Relaxed structures: Ca2Fe2Pb2C

Biaxial strain was applied to Ca2Fe2Pb2C in the (001) plane. Positive strain is tensile. Indices refer to the conventional cell of the ordered crystal (C2/m). The atoms and the rest of the lattice relaxed, so that the only stress is the imposed one.

Ca2Fe2Pb2C (C2/m), relaxed in r2SCAN (VASP):
{"group": "C2/m", "cell": {"a": 11.374, "b": 4.223, "c": 7.458, "beta": 127.3}, "sites": [["C", "2a", 0, 0, 0], ["Ca", "4i", 0.0475, 0.5, 0.2687], ["Fe", "4i", 0.1776, 0, 0.0733], ["Pb", "4i", 0.1718, 0, 0.7169]]}

Ca2Fe2Pb2C (C2/m), -1.5% biaxial strain in the (001) plane, relaxed in r2SCAN (VASP):
{"group": "C2/m", "cell": {"a": 11.201, "b": 4.158, "c": 7.46, "beta": 126.16}, "sites": [["C", "2a", 0, 0, 0], ["Ca", "4i", 0.0462, 0.5, 0.2664], ["Fe", "4i", 0.1784, 0, 0.0695], ["Pb", "4i", 0.1706, 0, 0.7127]]}

Ca2Fe2Pb2C (C2/m), -1.5% biaxial strain in the (001) plane, relaxed in PBEsol (VASP):
{"group": "C2/m", "cell": {"a": 11.085, "b": 4.095, "c": 7.396, "beta": 125.68}, "sites": [["C", "2a", 0, 0, 0], ["Ca", "4i", 0.0444, 0.5, 0.2625], ["Fe", "4i", 0.1795, 0, 0.0671], ["Pb", "4i", 0.169, 0, 0.7064]]}

Ca2Fe2Pb2C (C2/m), -3% biaxial strain in the (001) plane, relaxed in r2SCAN (VASP):
{"group": "C2/m", "cell": {"a": 11.031, "b": 4.095, "c": 7.461, "beta": 124.93}, "sites": [["C", "2a", 0, 0, 0], ["Ca", "4i", 0.0449, 0.5, 0.2643], ["Fe", "4i", 0.1792, 0, 0.0655], ["Pb", "4i", 0.1697, 0, 0.7082]]}

Ca2Fe2Pb2C (C2/m), -3% biaxial strain in the (001) plane, relaxed in PBEsol (VASP):
{"group": "C2/m", "cell": {"a": 10.917, "b": 4.033, "c": 7.39, "beta": 124.35}, "sites": [["C", "2a", 0, 0, 0], ["Ca", "4i", 0.043, 0.5, 0.2604], ["Fe", "4i", 0.1803, 0, 0.063], ["Pb", "4i", 0.1683, 0, 0.7016]]}

Ca2Fe2Pb2C (C2/m), -4.5% biaxial strain in the (001) plane, relaxed in r2SCAN (VASP):
{"group": "C2/m", "cell": {"a": 10.858, "b": 4.032, "c": 7.461, "beta": 123.55}, "sites": [["C", "2a", 0, 0, 0], ["Ca", "4i", 0.0435, 0.5, 0.2624], ["Fe", "4i", 0.18, 0, 0.061], ["Pb", "4i", 0.169, 0, 0.7032]]}

Ca2Fe2Pb2C (C2/m), -4.5% biaxial strain in the (001) plane, relaxed in PBEsol (VASP):
{"group": "C2/m", "cell": {"a": 10.748, "b": 3.971, "c": 7.382, "beta": 122.8}, "sites": [["C", "2a", 0, 0, 0], ["Ca", "4i", 0.0414, 0.5, 0.2584], ["Fe", "4i", 0.1812, 0, 0.0585], ["Pb", "4i", 0.1677, 0, 0.696]]}

Ca2Fe2Pb2C (C2/m), -4.5% biaxial strain in the (001) plane, other dimensions held, relaxed in r2SCAN (VASP):
{"group": "C2/m", "cell": {"a": 10.864, "b": 4.032, "c": 7.339, "beta": 126.06}, "sites": [["C", "2a", 0, 0, 0], ["Ca", "4i", 0.0464, 0.5, 0.267], ["Fe", "4i", 0.1819, 0, 0.0653], ["Pb", "4i", 0.1672, 0, 0.7008]]}

Ca2Fe2Pb2C (C2/m), -4.5% biaxial strain in the (001) plane, other dimensions held, relaxed in PBEsol (VASP):
{"group": "C2/m", "cell": {"a": 10.751, "b": 3.971, "c": 7.279, "beta": 125.66}, "sites": [["C", "2a", 0, 0, 0], ["Ca", "4i", 0.0442, 0.5, 0.2634], ["Fe", "4i", 0.1829, 0, 0.0621], ["Pb", "4i", 0.1666, 0, 0.6944]]}
